Relaxed crystal structures

RbNaSnF6 (Pbcn), relaxed in r2SCAN+rVV10:
{"group": "Pbcn", "cell": {"a": 8.028, "b": 12.992, "c": 10.756}, "sites": [["Rb", "4c", 0, 0.0668, 0.25], ["Rb", "4c", 0, 0.6271, 0.25], ["Na", "8d", 0.2464, 0.358, 0.0761], ["Sn", "8d", 0.2497, 0.3628, 0.428], ["F", "8d", 0.0172, 0.3852, 0.478], ["F", "8d", 0.0176, 0.164, 0.8801], ["F", "8d", 0.1817, 0.0002, 0.4844], ["F", "8d", 0.203, 0.2194, 0.3781], ["F", "8d", 0.2052, 0.4256, 0.2637], ["F", "8d", 0.2111, 0.1875, 0.1001]]}

LiBeSnF7 (P21/c), relaxed in r2SCAN+rVV10:
{"group": "P2_1/c", "cell": {"a": 8.036, "b": 10.206, "c": 8.388, "beta": 111.43}, "sites": [["Sn", "4e", 0.2234, 0.594, 0.777], ["Li", "4e", 0.4556, 0.6248, 0.2539], ["Be", "4e", 0.1412, 0.5987, 0.3511], ["F", "4e", 0.3271, 0.5657, 0.378], ["F", "4e", 0.1018, 0.608, 0.5215], ["F", "4e", 1.0003, 0.4989, 0.2318], ["F", "4e", 0.0863, 0.7393, 0.2674], ["F", "4e", 0.3029, 0.5926, 1.0241], ["F", "4e", 0.4262, 0.8072, 0.2693], ["F", "4e", 0.6757, 0.5728, 0.2512]]}

Li10MgSn6F36 (P312), relaxed in r2SCAN+rVV10:
{"group": "P312", "cell": {"a": 14.54, "c": 4.596}, "sites": [["Sn", "3j", 0.2204, 0.7796, 0], ["Sn", "3j", 0.5537, 0.4463, 0], ["Mg", "1f", "2/3", "1/3", 0.5], ["Li", "1d", "1/3", "2/3", 0.5], ["Li", "3k", 0.442, 0.558, 0.5], ["Li", "6l", 0.3388, 0.3438, 0.5013], ["F", "6l", 0.3291, 0.4434, 0.2644], ["F", "6l", 0.2223, 0.5533, 0.2498], ["F", "6l", 0.1031, 0.3313, 0.2324], ["F", "6l", 0.6609, 0.4414, 0.2533], ["F", "6l", 0.5534, 0.5546, 0.2611], ["F", "6l", 0.4359, 0.3351, 0.2267]]}

BeSnF6 (P21/c), relaxed in r2SCAN+rVV10:
{"group": "P2_1/n", "cell": {"a": 5.469, "b": 9.321, "c": 8.451, "beta": 88.59}, "sites": [["Sn", "4e", 0.3567, 0.3238, 0.3051], ["Be", "4e", 0.8636, 0.1346, 0.1988], ["F", "4e", 0.0966, 0.1714, 0.2941], ["F", "4e", 0.8784, 0.2196, 0.0392], ["F", "4e", 0.6299, 0.1787, 0.2941], ["F", "4e", 0.873, 0.9709, 0.1658], ["F", "4e", 0.1207, 0.4665, 0.3574], ["F", "4e", 0.3757, 0.3414, 0.0816]]}

Na2SnF6 (I4/m), relaxed in r2SCAN+rVV10:
{"group": "I4/m", "cell": {"a": 11.139, "c": 10.078}, "sites": [["Sn", "8h", 0.352, 0.1723, 0], ["Na", "16i", 0.3517, 0.1635, 0.3337], ["F", "8h", 0.1763, 0.1963, 0], ["F", "8h", 0.5289, 0.1669, 0], ["F", "16i", 0.3509, 0.2874, 0.149], ["F", "16i", 0.3474, 0.0491, 0.1414]]}

Na2SnF6 (Fddd), relaxed in r2SCAN+rVV10:
{"group": "Fddd", "origin": 1, "cell": {"a": 5.958, "b": 17.98, "c": 10.271}, "sites": [["Sn", "8a", 0, 0, 0], ["Na", "16f", 0, 0.3378, 0], ["F", "16g", 0, 0, 0.1924], ["F", "32h", 0.2332, 0.9229, 0.0213]]}

NaBeSnF7 (P21/c), relaxed in r2SCAN+rVV10:
{"group": "P2_1/c", "cell": {"a": 8.798, "b": 9.851, "c": 8.561, "beta": 118.5}, "sites": [["Sn", "4e", 0.2221, 0.5915, 0.7998], ["Na", "4e", 0.5041, 0.6, 0.3319], ["Be", "4e", 0.1466, 0.5874, 0.3772], ["F", "4e", 0.3264, 0.539, 0.4428], ["F", "4e", 0.1026, 0.6128, 0.5325], ["F", "4e", 1.0076, 0.4851, 0.2446], ["F", "4e", 0.1087, 0.7265, 0.2763], ["F", "4e", 0.2952, 0.587, 1.0506], ["F", "4e", 0.4271, 0.8188, 0.3209], ["F", "4e", 0.6985, 0.585, 0.2285]]}

NaBeSnF7 (P21/c), relaxed in r2SCAN+rVV10:
{"group": "P2_1/c", "cell": {"a": 9.48, "b": 7.531, "c": 8.724, "beta": 119.8}, "sites": [["Sn", "4e", 0.2361, 0.5921, 0.7008], ["Be", "4e", 0.3833, 0.5539, 0.1387], ["Na", "4e", 0.1037, 0.3965, 0.2173], ["F", "4e", 0.3106, 0.3944, 0.166], ["F", "4e", 0.236, 0.514, 0.4908], ["F", "4e", 0.0894, 0.4103, 0.6969], ["F", "4e", 0.0723, 0.7807, 0.6129], ["F", "4e", 0.2675, 0.6346, -0.0539], ["F", "4e", 0.3962, 0.7105, 0.2652], ["F", "4e", 0.5595, 0.551, 0.1628]]}
